Relaxed surfaces of RuInMg13Rh6Cu21 (R3)

Miller indices refer to the conventional cell with roughly a = 12.8 Å, c = 12.9 Å. A slab's termination, or an adsorbate's site, needn't be the most stable one. Unless it was free, the lattice is the bulk crystal's, which may come from another functional.

A (0001) slab (42 Cu, 2 In, 26 Mg, 12 Rh and 2 Ru atoms), relaxed in RPBE with the first 42 atoms held:
84
Lattice="13.0713 0 0 6.5356 11.3201 0 0 0 21.6015" pbc="T T F"
Cu 4.215 0.807 6.142
Cu 6.047 2.41 6.145
Cu 10.265 3.247 6.142
Cu 7.961 4.032 6.145
Cu 5.599 4.878 6.145
Cu 13.997 6.487 6.074
Cu 5.127 7.267 6.142
Cu 11.691 7.275 6.074
Cu 13.526 8.878 6.074
Cu 6.519 0.023 6.169
Cu 10.742 0.782 6.156
Cu 1.842 1.626 6.156
Cu 12.631 2.435 6.153
Cu 14.476 4.013 6.157
Cu 9.792 5.634 6.169
Cu 3.297 5.663 6.169
Cu 9.309 8.097 6.157
Cu 7.023 8.912 6.156
Cu 17.719 9.721 6.153
Cu 8.864 10.484 6.153
Cu 15.429 10.53 6.157
Mg 0 0 7.734
Mg 8.402 1.609 7.707
Mg 3.728 3.239 7.707
Mg 12.136 4.84 7.677
Mg 7.477 6.472 7.707
Mg 15.882 8.09 7.677
Mg 11.195 9.709 7.677
Rh 2.803 0.54 8.228
Rh 11.202 2.157 8.228
Ru 6.536 3.773 8.199
Rh 14.915 5.412 8.227
Rh 10.3 7.018 8.227
Rh 5.602 8.623 8.228
Rh 13.999 10.211 8.227
Mg 5.605 1.073 8.732
Mg 9.34 4.317 8.732
Mg 4.663 5.93 8.732
In 13.071 7.547 8.713
Mg 14.005 2.702 8.752
Mg 8.409 9.161 8.752
Mg 16.8 10.777 8.752
Cu 7.48 2.696 10.334
Cu 5.13 3.494 10.334
Cu 6.997 5.13 10.334
Cu 1.399 0.273 10.414
Cu 7.939 0.278 10.397
Cu 12.135 1.075 10.414
Cu 3.267 1.887 10.403
Cu 9.804 1.886 10.403
Cu 11.669 3.505 10.395
Cu 2.807 4.306 10.397
Cu 13.545 5.105 10.418
Cu 11.195 5.92 10.414
Cu 8.861 6.737 10.397
Cu 15.418 6.735 10.414
Cu 6.536 7.547 10.403
Cu 10.72 8.357 10.418
Cu 17.273 8.353 10.395
Cu 14.949 9.178 10.418
Cu 6.073 9.972 10.414
Cu 12.601 9.984 10.414
Cu 10.272 10.782 10.395
Mg 5.602 1.075 12.014
Mg 14.005 2.689 12.048
Mg 9.34 4.314 12.014
Mg 4.665 5.931 12.014
Mg 8.398 9.166 12.048
Mg 16.811 10.784 12.048
Mg 13.071 7.547 12.061
Ru 0 0 12.534
Rh 8.369 1.652 12.554
Rh 3.782 3.246 12.554
Rh 12.135 4.856 12.556
Rh 7.456 6.422 12.554
Rh 15.87 8.081 12.556
Rh 11.209 9.703 12.556
Mg 2.802 0.537 12.945
Mg 11.205 2.158 12.945
Mg 14.942 5.389 12.948
Mg 10.268 7.005 12.948
Mg 5.6 8.625 12.945
Mg 14.004 10.245 12.948
In 6.536 3.773 13.025

A (0001) slab (42 Cu, 2 In, 26 Mg, 12 Rh and 2 Ru atoms), relaxed in RPBE with the first 42 atoms held:
84
Lattice="13.0713 0 0 6.5356 11.3201 0 0 0 21.6015" pbc="T T F"
Mg 2.802 0.536 6.138
Mg 11.207 2.158 6.138
In 6.536 3.773 6.057
Mg 14.944 5.389 6.13
Mg 10.266 7.004 6.13
Mg 5.599 8.626 6.138
Mg 14.004 10.247 6.13
Rh 8.368 1.652 6.529
Rh 3.783 3.247 6.529
Rh 12.134 4.853 6.522
Rh 7.456 6.42 6.529
Rh 15.873 8.082 6.522
Rh 11.207 9.705 6.522
Ru 0 0 6.553
Mg 14.006 2.69 7.04
Mg 13.071 7.547 7.017
Mg 8.398 9.166 7.04
Mg 16.81 10.785 7.04
Mg 5.602 1.076 7.076
Mg 9.338 4.313 7.076
Mg 4.667 5.93 7.076
Cu 1.405 0.27 8.669
Cu 7.94 0.271 8.684
Cu 12.135 1.082 8.669
Cu 3.265 1.884 8.673
Cu 9.807 1.885 8.673
Cu 11.672 3.507 8.69
Cu 2.8 4.308 8.684
Cu 13.544 5.112 8.654
Cu 11.195 5.922 8.659
Cu 8.866 6.741 8.684
Cu 15.416 6.734 8.659
Cu 6.535 7.551 8.673
Cu 10.726 8.355 8.654
Cu 17.27 8.355 8.69
Cu 14.944 9.174 8.654
Cu 6.067 9.969 8.669
Cu 12.603 9.984 8.659
Cu 10.272 10.779 8.69
Cu 7.479 2.691 8.752
Cu 5.126 3.498 8.752
Cu 7.002 5.132 8.752
Mg 5.603 1.07 10.343
Mg 14.004 2.698 10.323
Mg 9.343 4.317 10.343
Mg 4.661 5.933 10.343
In 13.071 7.547 10.324
Mg 8.406 9.163 10.323
Mg 16.804 10.778 10.323
Rh 2.805 0.538 10.85
Rh 11.203 2.16 10.85
Rh 14.914 5.411 10.843
Rh 10.3 7.019 10.843
Rh 5.599 8.622 10.85
Rh 14 10.21 10.843
Ru 6.536 3.773 10.883
Mg 0 0 11.425
Mg 8.402 1.612 11.42
Mg 3.731 3.237 11.42
Mg 7.474 6.47 11.42
Mg 12.141 4.848 11.465
Mg 15.874 8.09 11.465
Mg 11.199 9.702 11.465
Cu 6.52 0.021 12.913
Cu 4.217 0.805 12.944
Cu 10.738 0.785 12.93
Cu 1.846 1.628 12.93
Cu 6.051 2.408 12.943
Cu 12.631 2.435 12.933
Cu 10.265 3.249 12.944
Cu 7.96 4.037 12.943
Cu 14.476 4.014 12.923
Cu 5.595 4.876 12.943
Cu 9.793 5.636 12.913
Cu 3.294 5.663 12.913
Cu 5.125 7.266 12.944
Cu 9.309 8.096 12.923
Cu 7.022 8.907 12.93
Cu 17.718 9.721 12.933
Cu 8.865 10.484 12.933
Cu 15.428 10.53 12.923
Cu 13.994 6.486 13.002
Cu 11.692 7.278 13.002
Cu 13.528 8.876 13.002

A (0001) slab with C added as an adsorbate (1 C, 42 Cu, 2 In, 26 Mg, 12 Rh and 2 Ru atoms), relaxed in RPBE with the first 42 atoms held:
85
Lattice="13.0713 0 0 6.5356 11.3201 0 0 0 21.6015" pbc="T T F"
Cu 4.215 0.807 6.142
Cu 6.047 2.41 6.145
Cu 10.265 3.247 6.142
Cu 7.961 4.032 6.145
Cu 5.599 4.878 6.145
Cu 13.997 6.487 6.074
Cu 5.127 7.267 6.142
Cu 11.691 7.275 6.074
Cu 13.526 8.878 6.074
Cu 6.519 0.023 6.169
Cu 10.742 0.782 6.156
Cu 1.842 1.626 6.156
Cu 12.631 2.435 6.153
Cu 14.476 4.013 6.157
Cu 9.792 5.634 6.169
Cu 3.297 5.663 6.169
Cu 9.309 8.097 6.157
Cu 7.023 8.912 6.156
Cu 17.719 9.721 6.153
Cu 8.864 10.484 6.153
Cu 15.429 10.53 6.157
Mg 0 0 7.734
Mg 8.402 1.609 7.707
Mg 3.728 3.239 7.707
Mg 12.136 4.84 7.677
Mg 7.477 6.472 7.707
Mg 15.882 8.09 7.677
Mg 11.195 9.709 7.677
Rh 2.803 0.54 8.228
Rh 11.202 2.157 8.228
Ru 6.536 3.773 8.199
Rh 14.915 5.412 8.227
Rh 10.3 7.018 8.227
Rh 5.602 8.623 8.228
Rh 13.999 10.211 8.227
Mg 5.605 1.073 8.732
Mg 9.34 4.317 8.732
Mg 4.663 5.93 8.732
In 13.071 7.547 8.713
Mg 14.005 2.702 8.752
Mg 8.409 9.161 8.752
Mg 16.8 10.777 8.752
Cu 1.397 0.284 10.334
Cu 7.484 2.705 10.328
Cu 5.13 3.486 10.331
Cu 6.984 5.135 10.337
Cu 7.929 0.28 10.397
Cu 12.143 1.08 10.394
Cu 3.263 1.881 10.415
Cu 9.806 1.875 10.424
Cu 11.664 3.497 10.411
Cu 2.809 4.307 10.399
Cu 13.545 5.103 10.42
Cu 11.191 5.914 10.408
Cu 8.857 6.729 10.401
Cu 15.417 6.731 10.404
Cu 6.528 7.553 10.418
Cu 10.717 8.349 10.419
Cu 17.263 8.365 10.408
Cu 14.935 9.178 10.425
Cu 6.062 9.972 10.403
Cu 12.588 9.991 10.406
Cu 10.253 10.774 10.408
Mg 5.599 1.076 11.999
Mg 14.012 2.706 12.019
Mg 9.335 4.298 12.023
Mg 4.658 5.952 12.033
Mg 8.425 9.119 12.038
Mg 16.74 10.788 12.047
Mg 13.061 7.544 12.057
Rh 8.333 1.664 12.553
Rh 3.781 3.248 12.555
Rh 12.123 4.846 12.556
Rh 7.443 6.422 12.56
Rh 15.845 8.066 12.553
Rh 11.21 9.693 12.558
Ru 6.529 11.304 12.583
Mg 2.834 0.537 12.975
Mg 11.174 2.159 13.018
In 6.52 3.78 13.035
Mg 14.93 5.386 12.951
Mg 10.268 6.979 12.961
Mg 5.58 8.658 12.978
Mg 13.981 10.243 12.965
C 11.848 0.003 13.801

A (0001) slab with C added as an adsorbate (1 C, 42 Cu, 2 In, 26 Mg, 12 Rh and 2 Ru atoms), relaxed in RPBE with the first 42 atoms held:
85
Lattice="13.0713 0 0 6.5356 11.3201 0 0 0 21.6015" pbc="T T F"
Cu 4.215 0.807 6.142
Cu 6.047 2.41 6.145
Cu 10.265 3.247 6.142
Cu 7.961 4.032 6.145
Cu 5.599 4.878 6.145
Cu 13.997 6.487 6.074
Cu 5.127 7.267 6.142
Cu 11.691 7.275 6.074
Cu 13.526 8.878 6.074
Cu 6.519 0.023 6.169
Cu 10.742 0.782 6.156
Cu 1.842 1.626 6.156
Cu 12.631 2.435 6.153
Cu 14.476 4.013 6.157
Cu 9.792 5.634 6.169
Cu 3.297 5.663 6.169
Cu 9.309 8.097 6.157
Cu 7.023 8.912 6.156
Cu 17.719 9.721 6.153
Cu 8.864 10.484 6.153
Cu 15.429 10.53 6.157
Mg 0 0 7.734
Mg 8.402 1.609 7.707
Mg 3.728 3.239 7.707
Mg 12.136 4.84 7.677
Mg 7.477 6.472 7.707
Mg 15.882 8.09 7.677
Mg 11.195 9.709 7.677
Rh 2.803 0.54 8.228
Rh 11.202 2.157 8.228
Ru 6.536 3.773 8.199
Rh 14.915 5.412 8.227
Rh 10.3 7.018 8.227
Rh 5.602 8.623 8.228
Rh 13.999 10.211 8.227
Mg 5.605 1.073 8.732
Mg 9.34 4.317 8.732
Mg 4.663 5.93 8.732
In 13.071 7.547 8.713
Mg 14.005 2.702 8.752
Mg 8.409 9.161 8.752
Mg 16.8 10.777 8.752
Cu 7.482 2.701 10.331
Cu 5.133 3.49 10.331
Cu 6.991 5.13 10.331
Cu 1.411 0.276 10.401
Cu 7.931 0.281 10.396
Cu 12.127 1.084 10.401
Cu 3.27 1.886 10.408
Cu 9.803 1.889 10.408
Cu 11.672 3.508 10.397
Cu 2.813 4.311 10.396
Cu 13.548 5.11 10.416
Cu 11.194 5.918 10.409
Cu 8.863 6.728 10.396
Cu 15.42 6.735 10.409
Cu 6.534 7.545 10.408
Cu 10.722 8.352 10.416
Cu 17.269 8.354 10.397
Cu 14.943 9.178 10.416
Cu 6.069 9.96 10.401
Cu 12.6 9.987 10.409
Cu 10.273 10.778 10.397
Mg 5.597 1.075 12.02
Mg 14.022 2.731 12.005
Mg 9.342 4.31 12.02
Mg 4.668 5.935 12.02
Mg 8.425 9.131 12.005
Mg 16.767 10.778 12.005
Mg 13.071 7.547 12.059
Ru 0 0 12.645
Rh 8.372 1.656 12.551
Rh 3.784 3.242 12.551
Rh 12.135 4.859 12.552
Rh 7.451 6.422 12.551
Rh 15.867 8.08 12.552
Rh 11.212 9.701 12.552
Mg 2.801 0.534 12.954
Mg 11.208 2.158 12.954
In 6.536 3.773 13.035
Mg 14.946 5.392 12.955
Mg 10.268 7 12.955
Mg 5.598 8.627 12.954
Mg 14 10.247 12.955
C 0 0 14.329
